Relaxed crystal structures

Ge7SiO16 (Cmmm), relaxed in r2SCAN+rVV10:
{"group": "Cmmm", "cell": {"a": 6.174, "b": 6.183, "c": 11.381}, "sites": [["Si", "2a", 0, 0, 0], ["Ge", "4k", 0, 0, 0.2461], ["Ge", "2d", 0, 0, 0.5], ["Ge", "4l", 0, 0.5, 0.1218], ["Ge", "4l", 0, 0.5, 0.3738], ["O", "4g", 0.2976, 0, 0], ["O", "8o", 0.3058, 0, 0.2474], ["O", "4h", 0.3052, 0, 0.5], ["O", "8n", 0, 0.1897, 0.1176], ["O", "8n", 0, 0.1946, 0.3732]]}

GeAs2O7 (P21), relaxed in r2SCAN+rVV10:
{"group": "P2_1", "cell": {"a": 4.827, "b": 7.783, "c": 7.143, "beta": 106.21}, "sites": [["Ge", "2a", 0.2197, 0.25, 0.2316], ["As", "2a", 0.7838, 0.4824, 0.4033], ["As", "2a", 0.6006, 0.077, 0.9956], ["O", "2a", 0.3838, 0.0619, 0.1416], ["O", "2a", 0.8564, 0.2257, 0.0501], ["O", "2a", 0.7052, 0.8752, 0.9743], ["O", "2a", 0.407, 0.1365, 0.759], ["O", "2a", 0.1011, 0.0918, 0.3894], ["O", "2a", 0.0852, 0.4412, 0.3381], ["O", "2a", 0.5853, 0.3062, 0.4085]]}

GeAs2O7 (P-1), relaxed in r2SCAN+rVV10:
{"group": "P-1", "cell": {"a": 4.811, "b": 6.986, "c": 7.866, "alpha": 90.74, "beta": 92.52, "gamma": 104.62}, "sites": [["Ge", "1a", 0, 0, 0], ["Ge", "1h", 0.5, 0.5, 0.5], ["As", "2i", 0.0323, 0.6345, 0.2589], ["As", "2i", 0.3992, 0.7658, 0.8075], ["O", "2i", 0.1426, 0.3402, 0.567], ["O", "2i", 0.1481, 0.8404, 0.1496], ["O", "2i", 0.1917, 0.5405, 0.8786], ["O", "2i", 0.2093, 0.9347, 0.8194], ["O", "2i", 0.312, 0.211, 0.0603], ["O", "2i", 0.3292, 0.5553, 0.2967], ["O", "2i", 0.4462, 0.7337, 0.6001]]}

GeSbO3(AsO4) (P-1), relaxed in r2SCAN+rVV10:
{"group": "P-1", "cell": {"a": 4.964, "b": 7.215, "c": 8.17, "alpha": 90.65, "beta": 91.9, "gamma": 105.31}, "sites": [["Sb", "1a", 0, 0, 0], ["Sb", "1h", 0.5, 0.5, 0.5], ["Ge", "2i", 0.0388, 0.6331, 0.2599], ["As", "2i", 0.3934, 0.7571, 0.8107], ["O", "2i", 0.1306, 0.349, 0.5613], ["O", "2i", 0.1411, 0.8434, 0.1508], ["O", "2i", 0.1789, 0.5479, 0.8742], ["O", "2i", 0.2308, 0.9344, 0.8231], ["O", "2i", 0.3229, 0.2193, 0.0633], ["O", "2i", 0.3493, 0.5707, 0.295], ["O", "2i", 0.4608, 0.7435, 0.6114]]}

GeAs2O7 (P1), relaxed in r2SCAN+rVV10:
{"group": "P1", "cell": {"a": 4.795, "b": 7.028, "c": 7.741, "alpha": 90.71, "beta": 92.51, "gamma": 103.83}, "sites": [["Ge", "1a", 0, 0, 0], ["As", "1a", 0.507, 0.5042, 0.4903], ["Ge", "1a", 0.0296, 0.6343, 0.2514], ["As", "1a", 0.9679, 0.3684, 0.7383], ["As", "1a", 0.3952, 0.768, 0.8041], ["As", "1a", 0.5968, 0.2387, 0.1842], ["O", "1a", 0.1491, 0.3465, 0.5605], ["O", "1a", 0.8526, 0.6466, 0.4421], ["O", "1a", 0.1517, 0.8463, 0.1431], ["O", "1a", 0.8515, 0.1607, 0.8419], ["O", "1a", 0.1848, 0.5457, 0.8751], ["O", "1a", 0.8048, 0.4521, 0.1126], ["O", "1a", 0.2117, 0.9406, 0.8091], ["O", "1a", 0.773, 0.0607, 0.176], ["O", "1a", 0.2988, 0.2158, 0.0574], ["O", "1a", 0.6932, 0.7891, 0.9281], ["O", "1a", 0.3424, 0.552, 0.2945], ["O", "1a", 0.657, 0.4402, 0.6993], ["O", "1a", 0.4357, 0.7266, 0.5912], ["O", "1a", 0.5557, 0.2692, 0.4009]]}

GeAs2O7 (R-3c), relaxed in r2SCAN+rVV10:
{"group": "R-3c", "cell": {"a": 4.904, "c": 38.603}, "sites": [["Ge", "6b", 0, 0, 0], ["As", "12c", 0, 0, 0.2059], ["O", "6a", 0, 0, 0.25], ["O", "36f", 0.0139, 0.3689, 0.138]]}

GeAs2O7 (P21/c), relaxed in r2SCAN+rVV10:
{"group": "P2_1/c", "cell": {"a": 8.449, "b": 4.932, "c": 13.738, "beta": 113.75}, "sites": [["Ge", "4e", 0.2376, 0.249, 0.4796], ["As", "4e", 0.1751, 0.7404, 0.6125], ["As", "4e", 0.3462, 0.749, 0.3728], ["O", "4e", 0.0122, 0.1318, 0.3936], ["O", "4e", 0.1575, 0.0868, 0.076], ["O", "4e", 0.1967, 0.5535, 0.3897], ["O", "4e", 0.2805, 0.5747, 0.0559], ["O", "4e", 0.3235, 0.7273, 0.2421], ["O", "4e", 0.3232, 0.0813, 0.3884], ["O", "4e", 0.4545, 0.1224, 0.0702]]}
